Relaxed structures from a DFT study of SiH2SiH2 adsorbed on Si-terminated C54-TiSi2(111)

They can include metastable forms and reference structures, such as a clean host or a free molecule. Learned potentials proposed many of the starting structures, and made any amorphous part.

A slab (H4Si50Ti24), relaxed in rev-vdW-DF2 with the first 30 atoms held:
78
Lattice="11.8869 0 0 -3.2621 11.4608 0 0 0 22.5" pbc="T T F"
Si 0.07 2.651 6
Si 6.014 2.651 6
Si 2.945 6.471 6
Si 8.889 6.471 6
Si -0.123 10.292 6
Si 5.82 10.292 6
Si 3.042 1.896 6.934
Si 8.986 1.896 6.934
Si -0.026 5.716 6.934
Si 5.917 5.716 6.934
Si 2.849 9.536 6.934
Si 8.792 9.536 6.934
Ti 5.072 0.384 7.256
Ti 11.016 0.384 7.256
Ti 2.004 4.204 7.256
Ti 7.947 4.204 7.256
Ti -1.065 8.024 7.256
Ti 4.879 8.024 7.256
Ti -0.968 3.448 8.19
Ti 4.975 3.448 8.19
Ti 1.907 7.269 8.19
Ti 7.85 7.269 8.19
Ti -1.162 11.089 8.19
Ti 4.782 11.089 8.19
Si 1.062 1.936 8.512
Si 7.005 1.936 8.512
Si 3.937 5.757 8.512
Si 9.88 5.757 8.512
Si 0.868 9.577 8.512
Si 6.812 9.577 8.512
Si 3.997 1.208 9.448
Si 9.929 1.22 9.447
Si 0.925 5.034 9.462
Si 6.863 5.038 9.453
Si 3.794 8.849 9.453
Si -2.143 8.852 9.461
Si 2.917 3.451 9.721
Si 8.848 3.465 9.736
Si -0.145 7.281 9.739
Si 5.786 7.273 9.723
Si 2.727 11.095 9.727
Si 8.641 11.104 9.759
Si -0.057 2.683 10.502
Si 5.886 2.713 10.541
Si 2.822 6.529 10.541
Si 8.776 6.514 10.535
Si -0.217 10.34 10.506
Si 5.717 10.367 10.522
Ti 2.009 1.18 11.126
Ti 7.904 1.177 11.071
Ti 4.857 5.011 11.116
Ti 1.799 8.829 11.141
Ti 7.727 8.801 11.096
Ti -1.082 4.99 11.169
Ti 4.931 0.468 11.879
Ti 1.901 4.31 11.873
Ti 7.793 4.274 11.892
Ti -1.21 8.098 11.896
Ti 4.722 8.087 11.89
Ti 10.857 0.485 12.013
Si 6.673 6.574 12.248
Si 3.812 2.758 12.26
Si 0.734 6.577 12.252
Si 3.608 10.412 12.273
Si 9.648 2.7 12.398
Si -2.407 10.352 12.353
Si 0.275 2.689 12.806
Si 6.164 2.601 12.898
Si 3.071 6.459 12.91
Si 9.006 6.455 12.894
Si 5.936 10.178 12.857
Si -0.038 10.301 12.86
Si 10.059 1.421 14.468
Si 8.563 11.272 14.458
H 1.138 0.411 15.128
H 8.814 0.903 15.132
H 8.076 10.093 15.249
H 10.641 2.537 15.294

A slab (H4Si50Ti24), relaxed in rev-vdW-DF2 with the first 30 atoms held:
78
Lattice="11.8869 0 0 -3.2621 11.4608 0 0 0 22.5" pbc="T T F"
Si 0.07 2.651 6
Si 6.014 2.651 6
Si 2.945 6.471 6
Si 8.889 6.471 6
Si -0.123 10.292 6
Si 5.82 10.292 6
Si 3.042 1.896 6.934
Si 8.986 1.896 6.934
Si -0.026 5.716 6.934
Si 5.917 5.716 6.934
Si 2.849 9.536 6.934
Si 8.792 9.536 6.934
Ti 5.072 0.384 7.256
Ti 11.016 0.384 7.256
Ti 2.004 4.204 7.256
Ti 7.947 4.204 7.256
Ti -1.065 8.024 7.256
Ti 4.879 8.024 7.256
Ti -0.968 3.448 8.19
Ti 4.975 3.448 8.19
Ti 1.907 7.269 8.19
Ti 7.85 7.269 8.19
Ti -1.162 11.089 8.19
Ti 4.782 11.089 8.19
Si 1.062 1.936 8.512
Si 7.005 1.936 8.512
Si 3.937 5.757 8.512
Si 9.88 5.757 8.512
Si 0.868 9.577 8.512
Si 6.812 9.577 8.512
Si 0.916 5.044 9.444
Si -2.149 8.852 9.447
Si 3.986 1.214 9.465
Si 9.934 1.212 9.457
Si 6.865 5.025 9.467
Si 3.805 8.852 9.462
Si 2.9 3.462 9.743
Si 8.868 3.459 9.726
Si -0.152 7.283 9.728
Si 5.799 7.277 9.737
Si 2.722 11.094 9.726
Si 8.67 11.095 9.721
Si -0.05 2.709 10.532
Si 5.893 2.672 10.475
Si 2.821 6.511 10.54
Si 8.765 6.521 10.544
Si 5.722 10.353 10.547
Si -0.229 10.365 10.584
Ti 1.989 1.191 11.113
Ti 7.931 1.186 11.132
Ti -1.077 5.008 11.119
Ti 1.793 8.826 11.14
Ti 7.753 8.829 11.127
Ti 4.849 4.971 11.187
Ti 4.974 0.431 11.934
Ti 10.884 0.445 11.895
Ti 1.835 4.283 11.895
Ti 7.838 4.292 11.881
Ti -1.219 8.083 11.894
Ti 4.756 8.078 11.902
Si 0.737 6.572 12.249
Si -2.269 10.418 12.22
Si 3.666 10.363 12.189
Si 9.752 2.747 12.262
Si 6.693 6.565 12.255
Si 3.644 2.652 12.645
Si 6.058 2.764 12.781
Si 0.2 2.603 12.887
Si 3.076 6.437 12.898
Si 9.039 6.433 12.911
Si 5.982 10.226 12.914
Si 0.027 10.079 12.989
H 5.52 0.423 13.827
Si 4.218 0.001 14.625
Si 3.339 2.164 14.963
H 1.939 2.143 15.495
H 1.62 10.635 15.691
H 4.208 2.915 15.931

A slab (H4Si50Ti24), relaxed in rev-vdW-DF2 with the first 30 atoms held:
78
Lattice="11.8869 0 0 -3.2621 11.4608 0 0 0 22.5" pbc="T T F"
Si 0.07 2.651 6
Si 6.014 2.651 6
Si 2.945 6.471 6
Si 8.889 6.471 6
Si -0.123 10.292 6
Si 5.82 10.292 6
Si 3.042 1.896 6.934
Si 8.986 1.896 6.934
Si -0.026 5.716 6.934
Si 5.917 5.716 6.934
Si 2.849 9.536 6.934
Si 8.792 9.536 6.934
Ti 5.072 0.384 7.256
Ti 11.016 0.384 7.256
Ti 2.004 4.204 7.256
Ti 7.947 4.204 7.256
Ti -1.065 8.024 7.256
Ti 4.879 8.024 7.256
Ti -0.968 3.448 8.19
Ti 4.975 3.448 8.19
Ti 1.907 7.269 8.19
Ti 7.85 7.269 8.19
Ti -1.162 11.089 8.19
Ti 4.782 11.089 8.19
Si 1.062 1.936 8.512
Si 7.005 1.936 8.512
Si 3.937 5.757 8.512
Si 9.88 5.757 8.512
Si 0.868 9.577 8.512
Si 6.812 9.577 8.512
Si 3.798 8.846 9.448
Si 4.004 1.207 9.454
Si 9.934 1.215 9.46
Si 0.923 5.031 9.456
Si 6.87 5.028 9.456
Si -2.138 8.853 9.452
Si 2.927 3.442 9.727
Si 8.865 3.452 9.725
Si -0.142 7.271 9.732
Si 5.793 7.268 9.72
Si 2.73 11.088 9.718
Si 8.666 11.103 9.773
Si 5.888 2.703 10.541
Si 2.818 6.512 10.54
Si 8.781 6.507 10.545
Si -0.229 10.336 10.539
Si -0.054 2.679 10.578
Si 5.714 10.375 10.577
Ti 2.012 1.175 11.105
Ti 7.917 1.193 11.106
Ti -1.072 4.992 11.13
Ti 4.867 4.995 11.128
Ti 1.807 8.823 11.123
Ti 7.748 8.811 11.108
Ti 4.958 0.435 11.895
Ti 1.878 4.268 11.877
Ti 7.817 4.255 11.896
Ti 4.729 8.049 11.883
Ti -1.194 8.079 11.895
Ti 10.907 0.439 12.041
Si 9.792 2.751 12.247
Si 6.7 6.55 12.238
Si 3.7 10.389 12.213
Si 3.809 2.728 12.277
Si 0.755 6.567 12.261
Si -2.308 10.36 12.265
Si 6.155 2.607 12.899
Si 3.088 6.408 12.906
Si 9.02 6.445 12.913
Si 6.045 9.951 12.916
Si 0.025 10.244 12.901
Si 0.333 2.654 12.955
Si -0.023 1.162 14.738
Si 6.771 11.129 14.795
H 1.218 0.497 15.244
H 8.861 0.323 15.449
H 7.305 10.019 15.652
H -0.511 2.148 15.766

A slab (H4Si50Ti24), relaxed in rev-vdW-DF2 with the first 30 atoms held:
78
Lattice="11.8869 0 0 -3.2621 11.4608 0 0 0 22.5" pbc="T T F"
Si 0.07 2.651 6
Si 6.014 2.651 6
Si 2.945 6.471 6
Si 8.889 6.471 6
Si -0.123 10.292 6
Si 5.82 10.292 6
Si 3.042 1.896 6.934
Si 8.986 1.896 6.934
Si -0.026 5.716 6.934
Si 5.917 5.716 6.934
Si 2.849 9.536 6.934
Si 8.792 9.536 6.934
Ti 5.072 0.384 7.256
Ti 11.016 0.384 7.256
Ti 2.004 4.204 7.256
Ti 7.947 4.204 7.256
Ti -1.065 8.024 7.256
Ti 4.879 8.024 7.256
Ti -0.968 3.448 8.19
Ti 4.975 3.448 8.19
Ti 1.907 7.269 8.19
Ti 7.85 7.269 8.19
Ti -1.162 11.089 8.19
Ti 4.782 11.089 8.19
Si 1.062 1.936 8.512
Si 7.005 1.936 8.512
Si 3.937 5.757 8.512
Si 9.88 5.757 8.512
Si 0.868 9.577 8.512
Si 6.812 9.577 8.512
Si 6.874 5.024 9.448
Si -2.156 8.874 9.447
Si 3.804 8.861 9.449
Si 3.993 1.209 9.459
Si 9.933 1.205 9.456
Si 0.925 5.031 9.461
Si 8.851 3.441 9.719
Si -0.2 7.29 9.683
Si 5.803 7.266 9.726
Si 2.729 11.097 9.735
Si 8.669 11.103 9.725
Si 2.926 3.456 9.761
Si -0.047 2.708 10.508
Si 5.893 2.687 10.541
Si 8.762 6.534 10.529
Si -0.237 10.342 10.537
Si 5.704 10.348 10.537
Si 2.882 6.538 10.597
Ti 1.987 1.177 11.135
Ti 7.928 1.177 11.129
Ti -1.129 4.97 11.069
Ti 4.892 4.986 11.125
Ti 1.817 8.828 11.105
Ti 7.734 8.819 11.127
Ti 10.872 0.426 11.894
Ti 4.944 0.451 11.897
Ti 7.81 4.272 11.883
Ti 4.774 8.119 11.869
Ti 1.872 4.278 12.009
Si 0.724 6.545 12.035
Ti -1.175 8.072 11.955
Si 9.754 2.746 12.244
Si -2.325 10.372 12.245
Si 3.822 2.736 12.284
Si 6.689 6.562 12.267
Si 3.606 10.384 12.286
Si 0.202 2.512 12.829
Si 6.161 2.61 12.904
Si 9.024 6.431 12.877
Si -0.002 10.282 12.898
Si 5.941 10.264 12.901
Si 3.414 6.387 12.976
H 1.323 4.237 13.876
Si 1.753 5.682 14.423
Si -0.061 7.271 14.382
H 0.563 8.397 15.164
H -1.009 6.579 15.326
H 2.282 5.255 15.766

A slab (H4Si50Ti24), relaxed in rev-vdW-DF2 with the first 30 atoms held:
78
Lattice="11.8869 0 0 -3.2621 11.4608 0 0 0 22.5" pbc="T T F"
Si 0.07 2.651 6
Si 6.014 2.651 6
Si 2.945 6.471 6
Si 8.889 6.471 6
Si -0.123 10.292 6
Si 5.82 10.292 6
Si 3.042 1.896 6.934
Si 8.986 1.896 6.934
Si -0.026 5.716 6.934
Si 5.917 5.716 6.934
Si 2.849 9.536 6.934
Si 8.792 9.536 6.934
Ti 5.072 0.384 7.256
Ti 11.016 0.384 7.256
Ti 2.004 4.204 7.256
Ti 7.947 4.204 7.256
Ti -1.065 8.024 7.256
Ti 4.879 8.024 7.256
Ti -0.968 3.448 8.19
Ti 4.975 3.448 8.19
Ti 1.907 7.269 8.19
Ti 7.85 7.269 8.19
Ti -1.162 11.089 8.19
Ti 4.782 11.089 8.19
Si 1.062 1.936 8.512
Si 7.005 1.936 8.512
Si 3.937 5.757 8.512
Si 9.88 5.757 8.512
Si 0.868 9.577 8.512
Si 6.812 9.577 8.512
Si 9.915 1.226 9.433
Si 6.869 5.048 9.433
Si 0.889 5.06 9.433
Si 3.994 1.222 9.476
Si 3.801 8.839 9.45
Si -2.147 8.858 9.451
Si 2.885 3.459 9.71
Si 8.855 3.474 9.719
Si -0.154 7.292 9.729
Si 5.79 7.281 9.723
Si 2.724 11.086 9.727
Si 8.662 11.118 9.743
Si 5.969 2.745 10.527
Si 2.819 6.502 10.537
Si 8.761 6.518 10.541
Si 5.707 10.342 10.523
Si -0.044 2.703 10.563
Si -0.22 10.373 10.569
Ti 7.908 1.152 11.093
Ti -1.098 5.003 11.142
Ti 4.888 5.029 11.105
Ti 1.801 8.81 11.122
Ti 7.728 8.82 11.116
Ti 2 1.213 11.285
Ti 4.961 0.427 11.896
Ti 7.764 4.287 11.869
Ti -1.184 8.059 11.901
Ti 4.757 8.089 11.899
Ti 10.876 0.465 11.977
Si 3.985 2.756 12.028
Ti 1.889 4.244 11.98
Si -2.277 10.3 12.132
Si 9.634 2.729 12.229
Si 0.754 6.559 12.237
Si 6.69 6.579 12.27
Si 3.615 10.368 12.26
Si 6.248 2.531 12.918
Si 9.018 6.434 12.901
Si 3.087 6.457 12.89
Si 0.096 10.172 12.939
Si 5.939 10.247 12.866
Si -0.042 2.823 12.966
H 10.949 0.131 13.801
Si 0.734 0.586 13.821
Si 2.289 2.44 13.763
H 2.346 4.119 13.785
H 3.101 2.307 15.02
H -2.27 11.381 15.144
